Relaxed structures: C2/m TaTe2(20-1) on C2/m In2Ge2O7(110)

3 cells of TaTe2(20-1) on 4 of In2Ge2O7(110), with [1-12] along [001]; the film is strained by +3.8% and −2.1% in the plane and −0.4% along its normal. The learned potential PET-MAD placed the film on the substrate, for up to three pairs of terminations. DFT then relaxed up to 6 Å on each side of the interface, with the rest of the substrate held and the rest of the film rigid, and the same atoms of each slab alone.

The interface (32 Ge, 32 In, 112 O, 18 Ta and 36 Te atoms), relaxed in r2SCAN+rVV10:
230
Lattice="9.877 0 0 -1.428 10.9699 0 0 0 48" pbc="T T F"
O -0.174 2.613 7.322
O 4.765 2.613 7.322
O -0.888 8.098 7.322
O 4.051 8.098 7.322
O 2.97 0.142 7.581
O 7.908 0.142 7.581
O 2.256 5.627 7.581
O 7.194 5.627 7.581
In 1.258 3.894 8.103
In 6.196 3.894 8.103
In 0.544 9.379 8.103
In 5.482 9.379 8.103
Ge 3.794 1.515 8.303
Ge 8.733 1.515 8.303
Ge 3.08 7 8.303
Ge 8.019 7 8.303
O 2.626 2.593 9.127
O 7.564 2.593 9.127
O 1.912 8.078 9.127
O 6.85 8.078 9.127
O -0.031 0.961 9.538
O 4.907 0.961 9.538
O -0.745 6.446 9.538
O 4.193 6.446 9.538
O 0.613 4.074 10.075
O 5.552 4.074 10.075
O -0.101 9.559 10.075
O 4.838 9.559 10.075
Ge -0.31 5.358 10.826
Ge 4.629 5.358 10.826
Ge -1.024 10.843 10.826
Ge 3.915 10.843 10.826
In 2.067 2.867 11.198
In 7.005 2.867 11.198
In 1.353 8.352 11.198
In 6.291 8.352 11.198
O 3.224 4.682 11.626
O 8.162 4.682 11.626
O 2.51 10.167 11.626
O 7.448 10.167 11.626
O 1.342 0.969 11.825
O 6.28 0.969 11.825
O 0.628 6.454 11.825
O 5.566 6.454 11.825
O 3.503 2.071 12.71
O 8.442 2.071 12.71
O 0.866 3.906 12.694
O 5.805 3.906 12.694
O 2.789 7.556 12.71
O 7.728 7.556 12.71
O 0.152 9.391 12.694
O 5.091 9.391 12.694
In 2.796 0.142 13.236
In 7.735 0.142 13.236
In 2.082 5.627 13.236
In 7.021 5.627 13.236
Ge 4.475 3.225 13.612
Ge 9.413 3.225 13.612
Ge 3.761 8.71 13.612
Ge 8.699 8.71 13.612
O 3.503 4.422 14.455
O 8.442 4.422 14.455
O 2.789 9.907 14.455
O 7.728 9.907 14.455
O 0.327 2.309 14.845
O 5.266 2.309 14.845
O -0.387 7.794 14.845
O 4.552 7.794 14.845
O 2.09 0.197 15.235
O 7.028 0.197 15.235
O 1.376 5.682 15.235
O 6.314 5.682 15.235
Ge 1.118 1.394 16.078
Ge 6.057 1.394 16.078
Ge 0.404 6.879 16.078
Ge 5.343 6.879 16.078
In 2.796 4.477 16.454
In 7.735 4.477 16.454
In 2.082 9.962 16.454
In 7.021 9.962 16.454
O 4.726 0.713 16.996
O 9.665 0.713 16.996
O 2.09 2.547 16.98
O 7.028 2.547 16.98
O 4.013 6.198 16.996
O 8.951 6.198 16.996
O 1.376 8.032 16.98
O 6.314 8.032 16.98
O 2.294 0.009 17.944
O 7.233 0.009 17.944
O 1.58 5.494 17.944
O 6.519 5.494 17.944
O 4.217 3.659 17.96
O 9.156 3.659 17.96
O 3.503 9.144 17.96
O 8.442 9.144 17.96
In 3.511 1.73 18.486
In 8.449 1.73 18.486
In 2.796 7.214 18.486
In 7.735 7.214 18.486
Ge 0.25 4.813 18.862
Ge 5.189 4.813 18.862
Ge -0.464 10.298 18.862
Ge 4.475 10.298 18.862
O -0.007 0.525 19.705
O 4.931 0.525 19.705
O -0.721 6.01 19.705
O 4.217 6.01 19.705
O 1.041 3.897 20.095
O 5.98 3.897 20.095
O 0.327 9.382 20.095
O 5.266 9.382 20.095
O 2.804 1.784 20.486
O 7.742 1.784 20.486
O 2.09 7.269 20.486
O 7.028 7.269 20.486
Ge 1.832 2.982 21.328
Ge 6.771 2.982 21.328
Ge 1.118 8.467 21.328
Ge 6.057 8.467 21.328
In 4.225 0.58 21.704
In 9.163 0.58 21.704
In 3.511 6.065 21.704
In 8.449 6.065 21.704
O 0.502 2.301 22.246
O 5.441 2.301 22.246
O 2.804 4.135 22.231
O 7.742 4.135 22.231
O -0.212 7.786 22.246
O 4.726 7.786 22.246
O 2.09 9.62 22.231
O 7.028 9.62 22.231
O 0.03 5.243 23.066
O 4.969 5.235 23.112
O -0.677 10.717 23.083
O 4.236 10.736 23.107
O 3.087 1.53 23.316
O 8.018 1.534 23.31
O 2.381 7.01 23.315
O 7.303 7.025 23.306
In 4.254 3.337 23.746
In 9.213 3.342 23.719
In 3.542 8.832 23.748
In 8.49 8.821 23.724
Ge 1.689 0.826 24.099
Ge 6.608 0.862 24.103
Ge 0.973 6.314 24.086
Ge 5.898 6.347 24.102
O 0.751 2.075 24.882
O 5.704 2.128 24.914
O 0.081 7.595 24.875
O 4.945 7.581 24.9
O 1.389 5.102 25.27
O 0.706 10.642 25.329
O 5.635 10.656 25.309
O 6.375 5.259 25.378
O 3.7 3.63 25.812
O 8.664 3.62 25.761
O 2.982 9.096 25.818
O 7.927 9.071 25.78
Ge 2.445 4.637 26.583
Ge 7.548 4.753 26.564
Ge 6.718 10.122 26.561
Ge 1.835 10.219 26.599
In 0.063 2.265 26.832
In -0.527 7.876 26.841
In 5.079 2.412 26.901
In 4.274 7.738 26.875
O 8.959 0.513 27.316
O 4.035 0.643 27.307
O 3.155 6.043 27.346
O 8.408 6.1 27.285
O 1.501 3.541 27.592
O 6.603 3.693 27.595
O 5.737 9.055 27.564
O 0.874 9.164 27.646
Te 8.277 1.947 30.023
Te 4.892 3.114 30.001
Te 7.429 9.33 30.036
Te 4.034 10.552 29.991
Te 4.533 6.944 30.063
Te 7.702 5.6 30.278
Te 1.928 0.745 30.54
Te 1.408 4.422 30.642
Te 0.993 8.101 30.622
Ta 4.02 4.886 31.883
Ta 4.473 1.217 31.959
Ta 6.953 3.343 31.998
Ta 6.55 7.636 32.02
Ta 3.567 8.713 31.962
Ta 6.074 10.929 31.992
Ta 0.124 2.269 32.061
Ta -0.334 6.04 32.114
Ta -0.794 9.674 32.122
Te 2.676 2.851 33.386
Te 2.284 6.531 33.361
Te 1.748 10.182 33.47
Te 5.827 5.345 33.751
Te 9.013 4.023 33.936
Te 9.514 0.409 34.008
Te 6.213 1.603 33.963
Te 8.588 7.752 34.025
Te 5.284 9.034 33.989
Te 2.029 0.967 36.772
Te 4.827 3.402 36.829
Te 1.553 4.624 36.772
Te 4.351 7.058 36.829
Te 1.077 8.281 36.772
Te 3.874 10.715 36.829
Te 8.401 2.224 37.299
Te 7.925 5.88 37.299
Te 7.449 9.537 37.299
Ta 4.081 1.42 38.728
Ta 1.087 2.678 38.677
Ta 3.605 5.077 38.728
Ta 0.611 6.334 38.677
Ta 3.129 8.733 38.728
Ta 0.135 9.991 38.677
Ta 7.096 0.166 38.776
Ta 6.62 3.822 38.776
Ta 6.144 7.479 38.776
Te 9.656 0.624 40.183
Te 9.18 4.281 40.183
Te 8.704 7.937 40.183
Te 2.859 3.102 40.639
Te 2.383 6.758 40.639
Te 1.907 10.415 40.639
Te 6.158 1.881 40.678
Te 5.682 5.538 40.678
Te 5.206 9.194 40.678

The strained slab of C2/m TaTe2(20-1) alone (18 Ta and 36 Te atoms), relaxed in r2SCAN+rVV10:
54
Lattice="9.877 0 0 -1.428 10.9699 0 0 0 24" pbc="T T F"
Te 8.293 2.032 6.669
Te 4.947 3.225 6.673
Te 7.79 5.567 6.7
Te 4.45 6.834 6.69
Te 4.013 10.584 6.749
Te 7.231 9.291 6.912
Te 1.445 4.418 7.215
Te 0.939 8.086 7.243
Te 1.932 0.8 7.253
Ta 3.99 4.894 8.622
Ta 3.507 8.564 8.598
Ta 7.475 0.332 8.688
Ta 4.474 1.371 8.655
Ta 0.113 2.363 8.74
Ta 6.986 3.596 8.681
Ta -0.345 5.94 8.718
Ta 6.52 7.024 8.669
Ta -0.784 9.694 8.753
Te 2.666 2.883 10.119
Te 2.199 6.509 10.086
Te 1.777 10.196 10.103
Te 5.365 9.01 10.422
Te 5.733 5.281 10.621
Te 8.561 7.696 10.591
Te 9.537 0.447 10.654
Te 6.211 1.718 10.672
Te 9.031 4.065 10.654
Te 2.023 0.979 13.442
Te 1.547 4.636 13.442
Te 1.071 8.293 13.442
Te 4.821 3.413 13.499
Te 4.345 7.07 13.499
Te 3.869 10.727 13.499
Te 8.395 2.236 13.969
Te 7.919 5.892 13.969
Te 7.443 9.549 13.969
Ta 1.081 2.689 15.347
Ta 0.605 6.346 15.347
Ta 0.129 10.003 15.347
Ta 7.09 0.177 15.447
Ta 4.075 1.432 15.398
Ta 6.614 3.834 15.447
Ta 3.599 5.088 15.398
Ta 6.138 7.491 15.447
Ta 3.123 8.745 15.398
Te 9.65 0.636 16.853
Te 9.174 4.293 16.853
Te 8.698 7.949 16.853
Te 6.152 1.893 17.349
Te 2.853 3.114 17.31
Te 5.676 5.55 17.349
Te 2.377 6.77 17.31
Te 5.2 9.206 17.349
Te 1.901 10.427 17.31
